Relaxed structures from a DFT study of these cases:
- a 2-atom Co cluster on Mo(110)
- a single Co adatom on Mo(110)
- a 3-atom Co cluster on Mo(110)
- a 4-atom Co cluster on Mo(110)
- a 5-atom Co cluster on Mo(110)
- a 6-atom Co cluster on Mo(110)

They can include metastable forms and reference structures, such as a clean host or a free molecule. Learned potentials proposed many of the starting structures, and made any amorphous part.

A slab (CoMo96, net moment 1.9 μB), relaxed in r2SCAN+rVV10 with the first 48 atoms held:
97
Lattice="10.8887 -7.6995 0 7.2591 10.266 0 0 0 25.2" pbc="T T F"
Mo 7.259 -5.133 2
Mo 9.981 -5.133 2
Mo 3.63 -2.566 2
Mo 6.352 -2.566 2
Mo 9.074 -2.566 2
Mo 11.796 -2.566 2
Mo 0 0 2
Mo 2.722 0 2
Mo 5.444 0 2
Mo 8.166 0 2
Mo 10.889 0 2
Mo 13.611 0 2
Mo 1.815 2.566 2
Mo 4.537 2.566 2
Mo 7.259 2.566 2
Mo 9.981 2.566 2
Mo 12.704 2.566 2
Mo 15.426 2.566 2
Mo 3.63 5.133 2
Mo 6.352 5.133 2
Mo 9.074 5.133 2
Mo 11.796 5.133 2
Mo 5.444 7.7 2
Mo 8.166 7.7 2
Mo 9.074 -6.416 4.223
Mo 5.444 -3.85 4.223
Mo 8.166 -3.85 4.223
Mo 10.889 -3.85 4.223
Mo 1.815 -1.283 4.223
Mo 4.537 -1.283 4.223
Mo 7.259 -1.283 4.223
Mo 9.981 -1.283 4.223
Mo 12.704 -1.283 4.223
Mo 0.907 1.283 4.223
Mo 3.63 1.283 4.223
Mo 6.352 1.283 4.223
Mo 9.074 1.283 4.223
Mo 11.796 1.283 4.223
Mo 14.518 1.283 4.223
Mo 2.722 3.85 4.223
Mo 5.444 3.85 4.223
Mo 8.166 3.85 4.223
Mo 10.889 3.85 4.223
Mo 13.611 3.85 4.223
Mo 4.537 6.416 4.223
Mo 7.259 6.416 4.223
Mo 9.981 6.416 4.223
Mo 6.352 8.983 4.223
Mo 0.013 0.018 6.428
Mo 3.617 5.115 6.428
Mo 9.979 -5.128 6.456
Mo 6.351 -2.568 6.454
Mo 9.071 -2.565 6.456
Mo 11.79 -2.566 6.456
Mo 2.728 -0.001 6.456
Mo 5.447 -0.002 6.456
Mo 8.168 0.002 6.454
Mo 10.891 0.002 6.458
Mo 13.608 -0.003 6.458
Mo 1.815 2.566 6.452
Mo 4.54 2.561 6.456
Mo 7.26 2.57 6.457
Mo 9.983 2.569 6.46
Mo 12.711 2.561 6.462
Mo 15.428 2.57 6.458
Mo 6.35 5.13 6.459
Mo 9.066 5.138 6.462
Mo 11.794 5.131 6.46
Mo 14.517 5.13 6.458
Mo 5.444 7.699 6.454
Mo 8.169 7.702 6.458
Mo 10.886 7.697 6.458
Mo 9.07 -6.413 8.595
Mo 8.158 -3.847 8.591
Mo 10.888 -3.849 8.587
Mo 1.819 -1.286 8.595
Mo 4.543 -1.291 8.591
Mo 7.259 -1.283 8.589
Mo 9.975 -1.276 8.591
Mo 12.699 -1.281 8.595
Mo 0.904 1.279 8.571
Mo 3.63 1.283 8.587
Mo 6.361 1.28 8.591
Mo 9.075 1.285 8.593
Mo 11.806 1.285 8.597
Mo 5.448 3.846 8.595
Mo 10.888 3.85 8.594
Mo 13.612 3.839 8.597
Mo 2.725 3.854 8.571
Mo 8.165 3.86 8.598
Mo 4.514 6.383 8.604
Mo 9.971 6.414 8.598
Mo 12.702 6.414 8.593
Mo 6.375 9.016 8.604
Mo 14.538 1.269 8.655
Mo 7.239 6.431 8.655
Co 5.443 7.7 10.364

A slab (CoMo96, net moment 1.1 μB), relaxed in RPBE with the first 48 atoms held:
97
Lattice="10.9981 -7.7769 0 7.3321 10.3691 0 0 0 25.4533" pbc="T T F"
Mo 7.332 -5.185 2.02
Mo 10.081 -5.185 2.02
Mo 3.667 -2.592 2.02
Mo 6.416 -2.592 2.02
Mo 9.165 -2.592 2.02
Mo 11.915 -2.592 2.02
Mo 0 0 2.02
Mo 2.749 0 2.02
Mo 5.499 0 2.02
Mo 8.248 0 2.02
Mo 10.998 0 2.02
Mo 13.748 0 2.02
Mo 1.833 2.592 2.02
Mo 4.583 2.592 2.02
Mo 7.332 2.592 2.02
Mo 10.081 2.592 2.02
Mo 12.832 2.592 2.02
Mo 15.581 2.592 2.02
Mo 3.667 5.185 2.02
Mo 6.416 5.185 2.02
Mo 9.165 5.185 2.02
Mo 11.915 5.185 2.02
Mo 5.499 7.777 2.02
Mo 8.248 7.777 2.02
Mo 9.165 -6.481 4.265
Mo 5.499 -3.889 4.265
Mo 8.248 -3.889 4.265
Mo 10.998 -3.889 4.265
Mo 1.833 -1.296 4.265
Mo 4.583 -1.296 4.265
Mo 7.332 -1.296 4.265
Mo 10.081 -1.296 4.265
Mo 12.832 -1.296 4.265
Mo 0.916 1.296 4.265
Mo 3.667 1.296 4.265
Mo 6.416 1.296 4.265
Mo 9.165 1.296 4.265
Mo 11.915 1.296 4.265
Mo 14.664 1.296 4.265
Mo 2.749 3.889 4.265
Mo 5.499 3.889 4.265
Mo 8.248 3.889 4.265
Mo 10.998 3.889 4.265
Mo 13.748 3.889 4.265
Mo 4.583 6.48 4.265
Mo 7.332 6.48 4.265
Mo 10.081 6.48 4.265
Mo 6.416 9.073 4.265
Mo 10.081 -5.18 6.52
Mo 6.414 -2.594 6.516
Mo 9.163 -2.591 6.518
Mo 11.91 -2.593 6.52
Mo 0.013 0.018 6.49
Mo 2.754 0.001 6.52
Mo 5.501 -0.001 6.519
Mo 8.25 0.002 6.517
Mo 11.003 0.002 6.52
Mo 13.748 -0.006 6.522
Mo 1.833 2.592 6.519
Mo 4.583 2.588 6.52
Mo 7.332 2.597 6.52
Mo 10.083 2.594 6.523
Mo 12.838 2.587 6.522
Mo 15.586 2.594 6.522
Mo 3.653 5.167 6.49
Mo 6.41 5.183 6.522
Mo 9.158 5.19 6.522
Mo 11.913 5.183 6.524
Mo 14.664 5.18 6.52
Mo 5.499 7.777 6.522
Mo 8.248 7.782 6.522
Mo 10.993 7.775 6.52
Mo 0.914 1.293 8.65
Mo 2.752 3.891 8.65
Mo 9.167 -6.479 8.669
Mo 5.499 -3.888 8.666
Mo 8.238 -3.884 8.662
Mo 10.999 -3.889 8.662
Mo 1.834 -1.294 8.669
Mo 4.591 -1.305 8.662
Mo 7.332 -1.296 8.664
Mo 10.073 -1.288 8.662
Mo 12.83 -1.298 8.669
Mo 3.665 1.297 8.662
Mo 6.426 1.291 8.662
Mo 9.165 1.296 8.666
Mo 11.93 1.296 8.668
Mo 14.681 1.284 8.722
Mo 5.497 3.887 8.669
Mo 8.243 3.903 8.668
Mo 10.998 3.888 8.666
Mo 13.753 3.874 8.668
Mo 4.561 6.45 8.703
Mo 7.316 6.492 8.722
Mo 10.066 6.481 8.668
Mo 6.437 9.103 8.703
Co 5.499 7.777 10.422

A slab (Co2Mo96, net moment 3.6 μB), relaxed in r2SCAN+rVV10 with the first 48 atoms held:
98
Lattice="10.8887 -7.6995 0 7.2591 10.266 0 0 0 25.2" pbc="T T F"
Mo 7.259 -5.133 2
Mo 9.981 -5.133 2
Mo 3.63 -2.566 2
Mo 6.352 -2.566 2
Mo 9.074 -2.566 2
Mo 11.796 -2.566 2
Mo 0 0 2
Mo 2.722 0 2
Mo 5.444 0 2
Mo 8.166 0 2
Mo 10.889 0 2
Mo 13.611 0 2
Mo 1.815 2.566 2
Mo 4.537 2.566 2
Mo 7.259 2.566 2
Mo 9.981 2.566 2
Mo 12.704 2.566 2
Mo 15.426 2.566 2
Mo 3.63 5.133 2
Mo 6.352 5.133 2
Mo 9.074 5.133 2
Mo 11.796 5.133 2
Mo 5.444 7.7 2
Mo 8.166 7.7 2
Mo 9.074 -6.416 4.223
Mo 5.444 -3.85 4.223
Mo 8.166 -3.85 4.223
Mo 10.889 -3.85 4.223
Mo 1.815 -1.283 4.223
Mo 4.537 -1.283 4.223
Mo 7.259 -1.283 4.223
Mo 9.981 -1.283 4.223
Mo 12.704 -1.283 4.223
Mo 0.907 1.283 4.223
Mo 3.63 1.283 4.223
Mo 6.352 1.283 4.223
Mo 9.074 1.283 4.223
Mo 11.796 1.283 4.223
Mo 14.518 1.283 4.223
Mo 2.722 3.85 4.223
Mo 5.444 3.85 4.223
Mo 8.166 3.85 4.223
Mo 10.889 3.85 4.223
Mo 13.611 3.85 4.223
Mo 4.537 6.416 4.223
Mo 7.259 6.416 4.223
Mo 9.981 6.416 4.223
Mo 6.352 8.983 4.223
Mo 9.97 -5.149 6.433
Mo 10.9 0.016 6.433
Mo 13.626 0.014 6.432
Mo 9.071 5.133 6.449
Mo 14.503 5.119 6.431
Mo 8.169 7.7 6.449
Mo 12.698 -5.131 6.457
Mo 3.634 -2.564 6.452
Mo 6.352 -2.566 6.452
Mo 9.071 -2.568 6.453
Mo 11.799 -2.565 6.453
Mo 0.001 -0.002 6.452
Mo 2.723 0.005 6.456
Mo 5.452 -0.003 6.464
Mo 8.172 -0.002 6.457
Mo 4.53 2.57 6.464
Mo 7.258 2.562 6.456
Mo 9.98 2.569 6.452
Mo 12.702 2.568 6.454
Mo 15.427 2.565 6.454
Mo 3.629 5.133 6.452
Mo 6.347 5.13 6.452
Mo 11.79 5.134 6.451
Mo 5.45 7.699 6.451
Mo 9.079 -6.421 8.581
Mo 8.129 -3.884 8.599
Mo 10.869 -3.895 8.648
Mo 5.438 -3.844 8.591
Mo 1.824 -1.283 8.585
Mo 4.55 -1.283 8.59
Mo 10.001 -1.237 8.647
Mo 12.741 -1.25 8.599
Mo 0.912 1.284 8.597
Mo 3.627 1.296 8.591
Mo 6.354 1.271 8.591
Mo 9.069 1.283 8.596
Mo 11.791 1.288 8.582
Mo 14.52 1.28 8.574
Mo 5.431 3.85 8.59
Mo 8.157 3.849 8.585
Mo 10.882 3.854 8.584
Mo 13.608 3.853 8.574
Mo 4.543 6.41 8.591
Mo 7.266 6.409 8.582
Mo 9.975 6.424 8.582
Mo 6.358 8.978 8.584
Mo 13.571 -3.828 8.651
Mo 7.299 -1.305 8.651
Co 9.169 -2.679 10.403
Co 11.696 -2.45 10.403

A slab (Co2Mo96), relaxed in RPBE with the first 48 atoms held:
98
Lattice="10.9981 -7.7769 0 7.3321 10.3691 0 0 0 25.4533" pbc="T T F"
Mo 7.332 -5.185 2.02
Mo 10.081 -5.185 2.02
Mo 3.667 -2.592 2.02
Mo 6.416 -2.592 2.02
Mo 9.165 -2.592 2.02
Mo 11.915 -2.592 2.02
Mo 0 0 2.02
Mo 2.749 0 2.02
Mo 5.499 0 2.02
Mo 8.248 0 2.02
Mo 10.998 0 2.02
Mo 13.748 0 2.02
Mo 1.833 2.592 2.02
Mo 4.583 2.592 2.02
Mo 7.332 2.592 2.02
Mo 10.081 2.592 2.02
Mo 12.832 2.592 2.02
Mo 15.581 2.592 2.02
Mo 3.667 5.185 2.02
Mo 6.416 5.185 2.02
Mo 9.165 5.185 2.02
Mo 11.915 5.185 2.02
Mo 5.499 7.777 2.02
Mo 8.248 7.777 2.02
Mo 9.165 -6.481 4.265
Mo 5.499 -3.889 4.265
Mo 8.248 -3.889 4.265
Mo 10.998 -3.889 4.265
Mo 1.833 -1.296 4.265
Mo 4.583 -1.296 4.265
Mo 7.332 -1.296 4.265
Mo 10.081 -1.296 4.265
Mo 12.832 -1.296 4.265
Mo 0.916 1.296 4.265
Mo 3.667 1.296 4.265
Mo 6.416 1.296 4.265
Mo 9.165 1.296 4.265
Mo 11.915 1.296 4.265
Mo 14.664 1.296 4.265
Mo 2.749 3.889 4.265
Mo 5.499 3.889 4.265
Mo 8.248 3.889 4.265
Mo 10.998 3.889 4.265
Mo 13.748 3.889 4.265
Mo 4.583 6.48 4.265
Mo 7.332 6.48 4.265
Mo 10.081 6.48 4.265
Mo 6.416 9.073 4.265
Mo 10.064 -5.201 6.495
Mo 12.821 -5.184 6.522
Mo 3.672 -2.589 6.518
Mo 6.42 -2.595 6.523
Mo 9.163 -2.596 6.524
Mo 11.917 -2.588 6.524
Mo 14.66 -2.59 6.523
Mo 0.002 -0.001 6.521
Mo 2.751 0.007 6.523
Mo 5.509 -0.005 6.531
Mo 8.258 -0.001 6.522
Mo 11.016 0.017 6.495
Mo 13.764 0.015 6.495
Mo 4.573 2.597 6.531
Mo 7.331 2.586 6.523
Mo 10.08 2.593 6.521
Mo 12.831 2.595 6.518
Mo 15.581 2.59 6.518
Mo 6.41 5.181 6.518
Mo 9.161 5.184 6.515
Mo 11.907 5.186 6.518
Mo 14.648 5.17 6.495
Mo 5.507 7.775 6.518
Mo 8.253 7.777 6.515
Mo 14.668 1.294 8.649
Mo 13.744 3.891 8.65
Mo 11.914 -6.478 8.673
Mo 5.491 -3.883 8.671
Mo 8.209 -3.923 8.703
Mo 10.964 -3.932 8.737
Mo 13.701 -3.871 8.738
Mo 1.843 -1.301 8.664
Mo 4.594 -1.297 8.667
Mo 7.379 -1.313 8.739
Mo 10.116 -1.252 8.737
Mo 12.871 -1.262 8.703
Mo 3.658 1.316 8.668
Mo 6.424 1.276 8.668
Mo 9.166 1.293 8.673
Mo 11.917 1.298 8.652
Mo 5.487 3.89 8.666
Mo 8.238 3.894 8.664
Mo 10.989 3.894 8.662
Mo 16.495 3.887 8.652
Mo 4.591 6.475 8.671
Mo 7.342 6.473 8.661
Mo 10.072 6.488 8.661
Mo 6.424 9.068 8.661
Co 9.213 -2.652 10.445
Co 11.867 -2.533 10.445

A slab (Co3Mo96, net moment 5.6 μB), relaxed in r2SCAN+rVV10 with the first 48 atoms held:
99
Lattice="10.8887 -7.6995 0 7.2591 10.266 0 0 0 25.2" pbc="T T F"
Mo 7.259 -5.133 2
Mo 9.981 -5.133 2
Mo 3.63 -2.566 2
Mo 6.352 -2.566 2
Mo 9.074 -2.566 2
Mo 11.796 -2.566 2
Mo 0 0 2
Mo 2.722 0 2
Mo 5.444 0 2
Mo 8.166 0 2
Mo 10.889 0 2
Mo 13.611 0 2
Mo 1.815 2.566 2
Mo 4.537 2.566 2
Mo 7.259 2.566 2
Mo 9.981 2.566 2
Mo 12.704 2.566 2
Mo 15.426 2.566 2
Mo 3.63 5.133 2
Mo 6.352 5.133 2
Mo 9.074 5.133 2
Mo 11.796 5.133 2
Mo 5.444 7.7 2
Mo 8.166 7.7 2
Mo 9.074 -6.416 4.223
Mo 5.444 -3.85 4.223
Mo 8.166 -3.85 4.223
Mo 10.889 -3.85 4.223
Mo 1.815 -1.283 4.223
Mo 4.537 -1.283 4.223
Mo 7.259 -1.283 4.223
Mo 9.981 -1.283 4.223
Mo 12.704 -1.283 4.223
Mo 0.907 1.283 4.223
Mo 3.63 1.283 4.223
Mo 6.352 1.283 4.223
Mo 9.074 1.283 4.223
Mo 11.796 1.283 4.223
Mo 14.518 1.283 4.223
Mo 2.722 3.85 4.223
Mo 5.444 3.85 4.223
Mo 8.166 3.85 4.223
Mo 10.889 3.85 4.223
Mo 13.611 3.85 4.223
Mo 4.537 6.416 4.223
Mo 7.259 6.416 4.223
Mo 9.981 6.416 4.223
Mo 6.352 8.983 4.223
Mo 3.643 -2.552 6.433
Mo 6.366 -2.552 6.437
Mo 11.798 -2.568 6.448
Mo 5.451 0.014 6.437
Mo 9.972 2.548 6.437
Mo 7.248 2.555 6.437
Mo 9.064 5.116 6.433
Mo 7.254 -5.13 6.456
Mo 9.976 -5.137 6.456
Mo 9.079 -2.568 6.452
Mo 2.721 0.002 6.455
Mo 8.169 -0.002 6.452
Mo 10.892 -0.004 6.452
Mo 13.613 0.006 6.456
Mo 1.813 2.563 6.452
Mo 4.531 2.571 6.451
Mo 12.699 2.57 6.456
Mo 15.419 2.571 6.47
Mo 3.632 5.136 6.452
Mo 6.349 5.134 6.455
Mo 11.798 5.132 6.458
Mo 5.452 7.699 6.463
Mo 8.167 7.699 6.454
Mo 7.263 10.259 6.463
Mo 8.175 -3.857 8.595
Mo 10.894 -3.857 8.587
Mo 5.497 -3.804 8.638
Mo 13.598 -3.841 8.583
Mo 1.839 -1.295 8.642
Mo 7.261 -1.284 8.582
Mo 9.994 -1.292 8.584
Mo 12.712 -1.286 8.587
Mo 4.548 -1.244 8.597
Mo 0.905 1.276 8.588
Mo 3.624 1.286 8.594
Mo 6.349 1.285 8.567
Mo 9.075 1.282 8.582
Mo 11.805 1.278 8.595
Mo 14.512 1.296 8.593
Mo 8.133 3.826 8.597
Mo 10.864 3.785 8.637
Mo 5.44 3.854 8.594
Mo 16.319 3.852 8.593
Mo 4.543 6.421 8.589
Mo 7.279 6.397 8.642
Mo 9.957 6.433 8.638
Mo 6.364 8.974 8.592
Mo 13.562 3.884 8.658
Co 11.643 5.241 10.438
Co 3.752 -2.653 10.454
Co 9.197 5.046 10.454

A slab (Co3Mo96, net moment 5.4 μB), relaxed in r2SCAN+rVV10 with the first 48 atoms held:
99
Lattice="10.8887 -7.6995 0 7.2591 10.266 0 0 0 25.2" pbc="T T F"
Mo 7.259 -5.133 2
Mo 9.981 -5.133 2
Mo 3.63 -2.566 2
Mo 6.352 -2.566 2
Mo 9.074 -2.566 2
Mo 11.796 -2.566 2
Mo 0 0 2
Mo 2.722 0 2
Mo 5.444 0 2
Mo 8.166 0 2
Mo 10.889 0 2
Mo 13.611 0 2
Mo 1.815 2.566 2
Mo 4.537 2.566 2
Mo 7.259 2.566 2
Mo 9.981 2.566 2
Mo 12.704 2.566 2
Mo 15.426 2.566 2
Mo 3.63 5.133 2
Mo 6.352 5.133 2
Mo 9.074 5.133 2
Mo 11.796 5.133 2
Mo 5.444 7.7 2
Mo 8.166 7.7 2
Mo 9.074 -6.416 4.223
Mo 5.444 -3.85 4.223
Mo 8.166 -3.85 4.223
Mo 10.889 -3.85 4.223
Mo 1.815 -1.283 4.223
Mo 4.537 -1.283 4.223
Mo 7.259 -1.283 4.223
Mo 9.981 -1.283 4.223
Mo 12.704 -1.283 4.223
Mo 0.907 1.283 4.223
Mo 3.63 1.283 4.223
Mo 6.352 1.283 4.223
Mo 9.074 1.283 4.223
Mo 11.796 1.283 4.223
Mo 14.518 1.283 4.223
Mo 2.722 3.85 4.223
Mo 5.444 3.85 4.223
Mo 8.166 3.85 4.223
Mo 10.889 3.85 4.223
Mo 13.611 3.85 4.223
Mo 4.537 6.416 4.223
Mo 7.259 6.416 4.223
Mo 9.981 6.416 4.223
Mo 6.352 8.983 4.223
Mo 6.341 -2.581 6.43
Mo 2.712 -0.015 6.43
Mo 16.33 0.005 6.449
Mo 7.271 2.584 6.436
Mo 9.996 2.573 6.434
Mo 12.709 2.565 6.449
Mo 15.425 2.566 6.449
Mo 6.353 5.149 6.434
Mo 10.88 7.687 6.439
Mo 10.887 -7.698 6.452
Mo 7.262 -5.134 6.452
Mo 9.984 -5.129 6.456
Mo 9.07 -2.566 6.46
Mo 11.796 -2.567 6.472
Mo 5.442 -0.004 6.459
Mo 8.166 0.004 6.458
Mo 10.888 -0.002 6.457
Mo 13.606 -0.007 6.455
Mo 1.817 2.563 6.46
Mo 4.541 2.567 6.458
Mo 3.627 5.132 6.457
Mo 9.076 5.136 6.456
Mo 11.798 5.128 6.452
Mo 8.161 7.7 6.452
Mo 9.075 -6.415 8.586
Mo 11.787 -6.412 8.596
Mo 5.45 -3.851 8.577
Mo 8.173 -3.857 8.596
Mo 10.898 -3.837 8.593
Mo 1.812 -1.278 8.577
Mo 4.518 -1.31 8.616
Mo 7.236 -1.344 8.645
Mo 12.697 -1.293 8.593
Mo 15.416 -1.279 8.598
Mo 3.58 1.241 8.645
Mo 9.117 1.313 8.601
Mo 11.803 1.276 8.598
Mo 14.512 1.274 8.58
Mo 17.232 1.288 8.586
Mo 10.9 3.841 8.573
Mo 13.618 3.844 8.586
Mo 5.458 3.9 8.601
Mo 8.172 3.857 8.575
Mo 7.247 6.424 8.573
Mo 9.985 6.422 8.577
Mo 9.934 -1.265 8.659
Mo 6.397 1.347 8.699
Mo 2.755 3.811 8.659
Co 7.928 0.109 10.397
Co 4.719 2.378 10.396
Co 5.437 -0.01 10.476

A slab (Co3Mo96, net moment 4.2 μB), relaxed in RPBE with the first 48 atoms held:
99
Lattice="10.9981 -7.7769 0 7.3321 10.3691 0 0 0 25.4533" pbc="T T F"
Mo 7.332 -5.185 2.02
Mo 10.081 -5.185 2.02
Mo 3.667 -2.592 2.02
Mo 6.416 -2.592 2.02
Mo 9.165 -2.592 2.02
Mo 11.915 -2.592 2.02
Mo 0 0 2.02
Mo 2.749 0 2.02
Mo 5.499 0 2.02
Mo 8.248 0 2.02
Mo 10.998 0 2.02
Mo 13.748 0 2.02
Mo 1.833 2.592 2.02
Mo 4.583 2.592 2.02
Mo 7.332 2.592 2.02
Mo 10.081 2.592 2.02
Mo 12.832 2.592 2.02
Mo 15.581 2.592 2.02
Mo 3.667 5.185 2.02
Mo 6.416 5.185 2.02
Mo 9.165 5.185 2.02
Mo 11.915 5.185 2.02
Mo 5.499 7.777 2.02
Mo 8.248 7.777 2.02
Mo 9.165 -6.481 4.265
Mo 5.499 -3.889 4.265
Mo 8.248 -3.889 4.265
Mo 10.998 -3.889 4.265
Mo 1.833 -1.296 4.265
Mo 4.583 -1.296 4.265
Mo 7.332 -1.296 4.265
Mo 10.081 -1.296 4.265
Mo 12.832 -1.296 4.265
Mo 0.916 1.296 4.265
Mo 3.667 1.296 4.265
Mo 6.416 1.296 4.265
Mo 9.165 1.296 4.265
Mo 11.915 1.296 4.265
Mo 14.664 1.296 4.265
Mo 2.749 3.889 4.265
Mo 5.499 3.889 4.265
Mo 8.248 3.889 4.265
Mo 10.998 3.889 4.265
Mo 13.748 3.889 4.265
Mo 4.583 6.48 4.265
Mo 7.332 6.48 4.265
Mo 10.081 6.48 4.265
Mo 6.416 9.073 4.265
Mo 7.325 -5.18 6.521
Mo 10.075 -5.189 6.521
Mo 3.681 -2.572 6.497
Mo 6.427 -2.575 6.502
Mo 9.17 -2.594 6.518
Mo 11.916 -2.594 6.513
Mo 2.752 0.002 6.524
Mo 5.506 0.017 6.5
Mo 8.251 -0.001 6.516
Mo 11.002 -0.004 6.518
Mo 13.75 0.007 6.521
Mo 1.831 2.588 6.518
Mo 4.575 2.598 6.516
Mo 7.318 2.581 6.5
Mo 10.069 2.576 6.501
Mo 12.825 2.598 6.521
Mo 15.572 2.599 6.536
Mo 3.669 5.188 6.518
Mo 6.414 5.181 6.524
Mo 9.151 5.163 6.497
Mo 11.915 5.184 6.527
Mo 5.509 7.775 6.528
Mo 8.251 7.775 6.519
Mo 7.337 10.361 6.528
Mo 6.41 1.3 8.639
Mo 8.251 -3.895 8.672
Mo 11.004 -3.896 8.664
Mo 13.731 -3.877 8.661
Mo 5.558 -3.842 8.727
Mo 1.857 -1.312 8.722
Mo 4.601 -1.255 8.698
Mo 7.337 -1.294 8.652
Mo 10.096 -1.306 8.663
Mo 12.84 -1.299 8.664
Mo 0.913 1.291 8.666
Mo 3.661 1.3 8.673
Mo 9.164 1.291 8.651
Mo 11.922 1.296 8.672
Mo 14.657 1.311 8.669
Mo 10.973 3.818 8.726
Mo 5.494 3.892 8.673
Mo 8.216 3.857 8.698
Mo 13.693 3.927 8.739
Mo 16.481 3.89 8.669
Mo 4.587 6.485 8.666
Mo 7.355 6.463 8.722
Mo 10.054 6.5 8.714
Mo 6.435 9.06 8.669
Co 9.297 5.102 10.489
Co 11.767 5.289 10.527
Co 11.119 7.68 10.488

A slab (Co4Mo96, net moment 7.5 μB), relaxed in r2SCAN+rVV10 with the first 48 atoms held:
100
Lattice="10.8887 -7.6995 0 7.2591 10.266 0 0 0 25.2" pbc="T T F"
Mo 7.259 -5.133 2
Mo 9.981 -5.133 2
Mo 3.63 -2.566 2
Mo 6.352 -2.566 2
Mo 9.074 -2.566 2
Mo 11.796 -2.566 2
Mo 0 0 2
Mo 2.722 0 2
Mo 5.444 0 2
Mo 8.166 0 2
Mo 10.889 0 2
Mo 13.611 0 2
Mo 1.815 2.566 2
Mo 4.537 2.566 2
Mo 7.259 2.566 2
Mo 9.981 2.566 2
Mo 12.704 2.566 2
Mo 15.426 2.566 2
Mo 3.63 5.133 2
Mo 6.352 5.133 2
Mo 9.074 5.133 2
Mo 11.796 5.133 2
Mo 5.444 7.7 2
Mo 8.166 7.7 2
Mo 9.074 -6.416 4.223
Mo 5.444 -3.85 4.223
Mo 8.166 -3.85 4.223
Mo 10.889 -3.85 4.223
Mo 1.815 -1.283 4.223
Mo 4.537 -1.283 4.223
Mo 7.259 -1.283 4.223
Mo 9.981 -1.283 4.223
Mo 12.704 -1.283 4.223
Mo 0.907 1.283 4.223
Mo 3.63 1.283 4.223
Mo 6.352 1.283 4.223
Mo 9.074 1.283 4.223
Mo 11.796 1.283 4.223
Mo 14.518 1.283 4.223
Mo 2.722 3.85 4.223
Mo 5.444 3.85 4.223
Mo 8.166 3.85 4.223
Mo 10.889 3.85 4.223
Mo 13.611 3.85 4.223
Mo 4.537 6.416 4.223
Mo 7.259 6.416 4.223
Mo 9.981 6.416 4.223
Mo 6.352 8.983 4.223
Mo 10.885 -7.696 6.45
Mo 7.259 -5.133 6.448
Mo 9.978 -5.13 6.449
Mo 12.692 -5.145 6.437
Mo 3.634 -2.57 6.45
Mo 6.355 -2.569 6.449
Mo 2.715 -0.01 6.444
Mo 5.437 -0.015 6.437
Mo 16.341 0.015 6.437
Mo 4.524 2.548 6.431
Mo 15.422 2.569 6.449
Mo 9.085 5.145 6.436
Mo 11.8 5.13 6.449
Mo 6.364 5.151 6.431
Mo 8.173 7.709 6.444
Mo 9.079 -2.559 6.459
Mo 11.801 -2.568 6.459
Mo 14.514 -2.564 6.454
Mo 8.164 0.005 6.459
Mo 10.889 0 6.483
Mo 13.614 -0.005 6.459
Mo 7.263 2.564 6.454
Mo 9.976 2.568 6.459
Mo 12.698 2.559 6.459
Mo 9.06 -6.406 8.584
Mo 11.789 -6.41 8.582
Mo 5.458 -3.86 8.584
Mo 13.559 -3.902 8.631
Mo 8.169 -3.847 8.584
Mo 10.886 -3.842 8.597
Mo 1.815 -1.283 8.572
Mo 4.545 -1.288 8.582
Mo 7.267 -1.283 8.597
Mo 9.989 -1.272 8.593
Mo 15.458 -1.217 8.631
Mo 3.605 1.248 8.624
Mo 6.319 1.217 8.631
Mo 11.788 1.272 8.593
Mo 14.51 1.283 8.597
Mo 17.232 1.288 8.582
Mo 10.891 3.842 8.597
Mo 13.609 3.847 8.584
Mo 5.444 3.85 8.613
Mo 8.218 3.902 8.631
Mo 9.988 6.41 8.582
Mo 7.284 6.451 8.624
Mo 12.771 -1.331 8.668
Mo 9.007 1.331 8.668
Co 4.559 2.598 10.478
Co 7.04 2.722 10.453
Co 3.849 4.978 10.454
Co 6.329 5.101 10.48
